Relaxed surfaces of Hf3BN2 (Immm)

Miller indices refer to the conventional cell with roughly a = 3.3 Å, b = 4.6 Å, c = 9.8 Å. A slab's termination, or an adsorbate's site, needn't be the most stable one. Unless it was free, the lattice is the bulk crystal's, which may come from another functional.

A (010) slab (4 B, 12 Hf and 8 N atoms), relaxed in r2SCAN:
24
Lattice="3.274 0 0 0 9.8231 0 0 0 21.9056" pbc="T T F"
B 1.637 4.912 7.339
N 1.637 1.569 7.532
N 1.637 8.255 7.532
Hf 0 0 7.642
Hf 0 3.196 7.588
Hf 0 6.627 7.588
N 0 3.286 9.724
N 0 6.538 9.724
B 0 0 9.844
Hf 1.637 4.912 9.759
Hf 1.637 1.64 9.876
Hf 1.637 8.183 9.876
Hf 0 3.271 12.03
Hf 0 6.552 12.03
Hf 0 0 12.147
B 1.637 4.912 12.062
N 1.637 1.626 12.182
N 1.637 8.197 12.182
Hf 1.637 1.715 14.318
Hf 1.637 4.912 14.263
Hf 1.637 8.108 14.318
N 0 3.343 14.374
N 0 6.48 14.374
B 0 0 14.567

A (010) slab with H added as an adsorbate (8 B, 1 H, 24 Hf and 16 N atoms), relaxed in r2SCAN with the first 24 atoms held:
49
Lattice="6.548 0 0 0 9.8231 0 0 0 21.9056" pbc="T T F"
B 1.637 4.912 6.089
B 4.911 4.912 6.089
N 1.637 1.569 6.282
N 4.911 1.569 6.282
Hf 0 3.196 6.338
Hf 3.274 3.196 6.338
Hf 0 6.627 6.338
Hf 3.274 6.627 6.338
N 1.637 8.255 6.282
N 4.911 8.255 6.282
Hf 0 0 6.392
Hf 3.274 0 6.392
N 0 3.286 8.474
N 3.274 3.286 8.474
Hf 1.637 4.912 8.509
Hf 4.911 4.912 8.509
N 0 6.538 8.474
N 3.274 6.538 8.474
B 0 0 8.594
B 3.274 0 8.594
Hf 1.637 1.64 8.626
Hf 4.911 1.64 8.626
Hf 1.637 8.183 8.626
Hf 4.911 8.183 8.626
Hf 0 3.275 10.78
Hf 3.274 3.281 10.765
B 1.637 4.911 10.812
B 4.911 4.911 10.812
Hf 0 6.544 10.778
Hf 3.274 6.546 10.769
Hf 0 0.016 10.9
N 1.638 1.621 10.938
N 4.91 1.621 10.938
N 1.63 8.202 10.942
N 4.918 8.202 10.942
Hf 3.274 9.822 10.897
Hf 1.63 4.91 13.006
Hf 4.918 4.91 13.006
Hf 1.659 1.712 13.058
Hf 4.889 1.712 13.058
N 0 3.349 13.12
N 3.274 3.306 13.109
N 0 6.471 13.113
N 3.274 6.474 13.137
Hf 1.658 8.092 13.059
Hf 4.89 8.092 13.059
B 3.274 9.814 13.29
B 0 9.792 13.355
H 0 0.854 14.266

A (010) slab with H added as an adsorbate (8 B, 1 H, 24 Hf and 16 N atoms), relaxed in r2SCAN with the first 24 atoms held:
49
Lattice="6.548 0 0 0 9.8231 0 0 0 21.9056" pbc="T T F"
B 1.637 4.912 6.089
B 4.911 4.912 6.089
N 1.637 1.569 6.282
N 4.911 1.569 6.282
Hf 0 3.196 6.338
Hf 3.274 3.196 6.338
Hf 0 6.627 6.338
Hf 3.274 6.627 6.338
N 1.637 8.255 6.282
N 4.911 8.255 6.282
Hf 0 0 6.392
Hf 3.274 0 6.392
N 0 3.286 8.474
N 3.274 3.286 8.474
Hf 1.637 4.912 8.509
Hf 4.911 4.912 8.509
N 0 6.538 8.474
N 3.274 6.538 8.474
B 0 0 8.594
B 3.274 0 8.594
Hf 1.637 1.64 8.626
Hf 4.911 1.64 8.626
Hf 1.637 8.183 8.626
Hf 4.911 8.183 8.626
Hf 0 3.28 10.776
Hf 3.274 3.284 10.763
B 1.635 4.912 10.813
B 4.913 4.912 10.813
Hf 0 6.543 10.776
Hf 3.274 6.54 10.763
Hf 0 0 10.917
Hf 3.274 0 10.892
N 1.635 1.623 10.943
N 4.913 1.623 10.943
N 1.635 8.2 10.943
N 4.913 8.2 10.943
Hf 1.664 1.728 13.049
Hf 4.884 1.728 13.049
Hf 1.632 4.912 13.007
Hf 4.916 4.912 13.007
Hf 1.664 8.095 13.049
Hf 4.884 8.095 13.049
N 0 3.343 13.127
N 3.274 3.336 13.125
N 0 6.48 13.127
N 3.274 6.487 13.125
B 0 0 13.296
B 3.274 0 13.297
H 0 0 14.533
